Relaxed structures from a DFT study of one Bi atom on free-standing monolayer 1H-NbS2 with one S vacancy in the upper face

They can include metastable forms and reference structures, such as a clean host or a free molecule. Learned potentials proposed many of the starting structures, and made any amorphous part.

A slab (BiNb16S31), relaxed in rev-vdW-DF2:
48
Lattice="13.3287 0 0 -6.6643 11.543 0 0 0 17" pbc="T T F"
S 3.357 0.028 6.536
S 9.962 0.023 6.533
S -1.698 2.946 6.526
S 1.696 2.952 6.533
S -4.998 8.658 6.532
S 4.984 8.65 6.531
S 6.654 11.53 6.513
S 5.001 2.926 6.638
S 8.31 2.925 6.648
S 0.009 5.82 6.593
S -1.657 8.684 6.608
S 1.664 8.68 6.594
S 6.662 0.035 6.666
S 3.346 5.791 6.661
S 6.653 5.784 6.651
S 9.977 5.795 6.667
Nb 1.636 1.011 7.974
Nb 11.674 1.008 7.985
Nb 6.651 9.592 8.027
Nb -0.008 3.852 8.103
Nb -3.365 9.65 8.116
Nb 3.362 9.652 8.127
Nb 4.958 1.01 8.184
Nb 8.398 0.997 8.19
Nb 3.315 3.848 8.199
Nb 10.027 3.826 8.193
Nb 6.656 3.871 8.229
Nb -1.628 6.755 8.186
Nb 1.651 6.776 8.189
Nb 5.013 6.802 8.203
Nb 8.291 6.793 8.194
Nb 0.028 9.598 8.189
S 3.214 0.025 9.67
S 6.66 0.038 9.72
S 10.108 0.018 9.692
S -1.598 2.879 9.731
S 1.593 2.876 9.72
S 0.005 5.76 9.736
S 3.34 5.796 9.743
S 9.978 5.799 9.723
S -1.712 8.71 9.725
S -5.051 8.778 9.698
S 5.041 8.775 9.712
S 4.982 2.911 9.777
S 8.335 2.913 9.766
S 6.656 5.81 9.774
S 1.709 8.705 9.751
Bi -0.006 0.623 10.486

A slab (BiNb16S31), relaxed in rev-vdW-DF2:
48
Lattice="13.3287 0 0 -6.6643 11.543 0 0 0 17" pbc="T T F"
Bi 11.774 0.898 6.133
S -1.669 3.046 7.643
S 3.193 11.466 7.642
S 3.358 0.003 7.67
S 6.634 0.013 7.719
S 1.702 2.907 7.652
S 4.999 2.896 7.695
S 8.293 2.908 7.677
S 0.019 5.779 7.702
S 3.349 5.762 7.737
S 6.656 5.766 7.696
S 9.97 5.791 7.72
S 1.669 8.637 7.702
S 4.998 8.615 7.652
S 8.341 8.633 7.669
S -1.684 8.668 7.708
S -6.567 11.487 8.019
Nb 11.53 1.038 9.222
Nb 0.037 3.831 9.243
Nb 3.365 9.595 9.242
Nb 4.962 1.012 9.279
Nb 8.324 1.004 9.252
Nb 1.831 1.07 9.258
Nb 3.344 3.818 9.282
Nb 9.957 3.832 9.252
Nb 6.646 3.858 9.265
Nb -1.653 6.727 9.266
Nb 1.671 6.731 9.287
Nb 5.03 6.739 9.282
Nb 8.269 6.741 9.279
Nb 6.653 9.422 9.257
Nb -3.366 9.639 9.265
Nb 0.013 9.611 9.265
S 6.664 0.012 10.807
S 10.022 0.018 10.795
S 8.327 2.888 10.831
S 11.66 2.854 10.796
S -0.005 5.741 10.828
S 3.345 5.764 10.826
S 9.986 5.766 10.807
S -1.682 8.667 10.823
S 1.69 8.677 10.828
S 1.649 2.872 10.867
S 5.013 2.894 10.855
S 6.665 5.754 10.855
S -5.001 8.668 10.859
S 5.002 8.679 10.866
S -3.342 11.541 10.859

A slab (BiNb16S31), relaxed in rev-vdW-DF2:
48
Lattice="13.3287 0 0 -6.6643 11.543 0 0 0 17" pbc="T T F"
Bi 3.271 9.582 6.084
S 9.943 0.16 7.643
S 5.109 8.535 7.649
S 3.372 0.01 7.71
S 6.629 0.035 7.737
S -1.682 2.942 7.696
S 1.692 2.917 7.715
S 4.999 2.888 7.739
S 8.301 2.922 7.744
S 3.343 5.727 7.744
S 6.676 5.733 7.741
S -4.959 8.621 7.698
S 1.508 8.568 7.698
S -0.008 5.746 7.752
S 9.985 5.77 7.772
S -1.696 8.665 7.751
S 0.021 0.017 8.227
Nb 3.337 9.627 9.176
Nb 4.969 1.004 9.327
Nb 8.296 0.981 9.294
Nb 1.868 1.075 9.289
Nb 11.51 1.101 9.26
Nb 0.008 3.821 9.307
Nb 3.352 3.804 9.33
Nb 6.624 3.832 9.324
Nb 9.98 3.821 9.317
Nb -1.655 6.739 9.318
Nb 1.688 6.687 9.308
Nb 4.998 6.699 9.3
Nb 8.29 6.736 9.316
Nb 6.708 9.424 9.264
Nb -3.354 9.648 9.308
Nb -0.035 9.665 9.303
S 1.702 8.682 10.774
S 4.973 8.687 10.802
S 3.338 11.513 10.8
S 6.668 0.014 10.872
S -1.654 2.867 10.894
S 1.65 2.882 10.902
S 5.006 2.89 10.916
S 8.322 2.886 10.877
S 0.006 5.762 10.873
S 3.343 5.77 10.875
S 6.659 5.766 10.884
S 9.985 5.77 10.862
S -5.007 8.675 10.896
S -1.671 8.67 10.872
S -3.34 11.535 10.905

A slab (BiNb16S31), relaxed in rev-vdW-DF2:
48
Lattice="13.3287 0 0 -6.6643 11.543 0 0 0 17" pbc="T T F"
Bi 0.002 3.876 6.085
S 1.827 2.807 7.65
S 11.498 2.809 7.643
S 5.038 2.852 7.741
S 8.284 2.85 7.744
S 3.376 5.742 7.743
S 6.663 5.727 7.737
S 9.949 5.742 7.737
S -0.002 5.911 7.698
S 4.983 8.575 7.713
S 8.343 8.574 7.708
S -3.282 11.485 7.697
S 3.277 11.487 7.695
S -1.688 8.636 7.752
S 1.684 8.634 7.752
S -0.005 11.511 7.772
S 6.66 11.474 8.225
Nb -0.005 3.797 9.177
Nb 8.346 0.947 9.316
Nb 1.856 0.978 9.265
Nb 4.975 0.953 9.316
Nb 11.467 0.981 9.261
Nb 3.362 3.823 9.3
Nb 6.658 3.848 9.323
Nb 9.963 3.825 9.293
Nb -1.722 6.698 9.303
Nb 1.717 6.694 9.308
Nb 5.047 6.695 9.329
Nb 8.278 6.694 9.326
Nb 6.668 9.345 9.285
Nb -3.369 9.582 9.307
Nb 0.001 9.565 9.318
Nb 3.36 9.584 9.307
S 1.628 2.85 10.802
S -1.637 2.853 10.8
S -0.003 5.685 10.775
S 8.325 2.85 10.876
S 5.001 2.851 10.883
S 3.34 5.72 10.874
S 6.665 5.721 10.915
S 9.986 5.719 10.871
S -1.68 8.613 10.871
S 1.678 8.615 10.872
S 4.995 8.631 10.9
S 8.334 8.625 10.903
S -3.352 11.499 10.896
S -0.004 11.512 10.862
S 3.355 11.499 10.895

A slab (BiNb16S31), relaxed in rev-vdW-DF2:
48
Lattice="13.3287 0 0 -6.6643 11.543 0 0 0 17" pbc="T T F"
Bi -0.041 0.605 6.512
S 4.952 2.887 7.221
S 8.306 2.889 7.233
S 6.627 5.786 7.225
S 3.184 0.001 7.325
S 6.633 0.014 7.278
S -1.627 2.853 7.274
S 1.561 2.851 7.278
S -0.026 5.734 7.265
S 3.311 5.772 7.258
S 9.949 5.775 7.276
S -1.742 8.684 7.272
S 1.681 8.68 7.254
S 5.012 8.751 7.289
S 8.248 8.754 7.301
S 3.418 11.539 7.31
Nb 4.925 0.983 8.812
Nb 8.366 0.973 8.81
Nb 3.284 3.821 8.8
Nb 6.626 3.847 8.77
Nb 9.994 3.805 8.808
Nb -1.659 6.732 8.814
Nb 1.62 6.747 8.812
Nb 4.987 6.776 8.797
Nb 8.263 6.769 8.805
Nb -0.006 9.575 8.81
Nb -0.034 3.826 8.899
Nb -3.393 9.628 8.88
Nb 3.335 9.629 8.875
Nb 1.608 0.983 9.023
Nb 11.644 0.984 9.022
Nb 6.625 9.568 8.972
S 6.631 0.01 10.332
S 3.317 5.765 10.339
S 6.624 5.759 10.35
S 9.947 5.772 10.334
S 4.971 2.9 10.358
S 8.279 2.9 10.352
S -0.023 5.795 10.408
S -1.688 8.659 10.391
S 1.634 8.655 10.403
S 3.328 0.005 10.462
S 1.667 2.925 10.468
S 11.6 2.924 10.476
S 4.955 8.627 10.468
S 8.302 8.634 10.466
S 3.267 11.542 10.47
S 6.627 11.506 10.488
